Relaxed point defects in MoTa6N7 (P-6)

Each is one defect in a periodic cell, named by the atoms that it adds and removes. Nearby atoms may have rearranged, and its site needn't be the most stable one. Unless it was free, the lattice is the bulk crystal's, which may come from another functional.

One interstitial H atom (HMo3N21Ta18), relaxed in r2SCAN with the lattice free:
43
Lattice="-3.8864 -6.7314 0 7.7727 0 0 0 0 8.6179" pbc="T T T"
N -0.568 -6.109 1.445
N 4.445 -5.117 1.428
N 1.692 -4.174 1.445
N -1.114 -3.184 1.445
N 3.89 -2.245 1.429
N 1.125 -1.29 1.428
N 6.099 -0.328 1.428
Ta 1.121 -5.78 2.867
Ta -1.673 -4.811 2.867
Ta 3.341 -3.862 2.868
Ta 0.562 -2.876 2.867
Ta 5.564 -1.912 2.868
Ta 2.764 -0.962 2.868
Mo 0.003 -0.001 2.869
N -0.561 -6.087 4.302
N 4.453 -5.119 4.302
N 1.67 -4.179 4.302
N -1.099 -3.201 4.302
N 3.89 -2.245 4.302
N 1.119 -1.297 4.302
N 6.096 -0.32 4.302
Ta 1.121 -5.78 5.737
Ta -1.673 -4.811 5.737
Ta 3.341 -3.862 5.736
Ta 0.562 -2.876 5.737
Ta 5.564 -1.912 5.736
Ta 2.764 -0.962 5.736
Mo 0.003 -0.001 5.736
N -0.568 -6.109 7.159
N 4.445 -5.117 7.176
N 1.692 -4.174 7.159
N -1.114 -3.184 7.159
N 3.89 -2.245 7.175
N 1.125 -1.29 7.176
N 6.099 -0.328 7.176
Ta 1.167 -5.827 8.611
Ta -1.738 -4.827 8.611
H 0.003 -4.489 8.611
Ta 3.336 -3.857 8.611
Ta 0.581 -2.812 8.611
Ta 5.562 -1.919 8.611
Ta 2.771 -0.96 8.611
Mo 0.003 -0.001 8.611
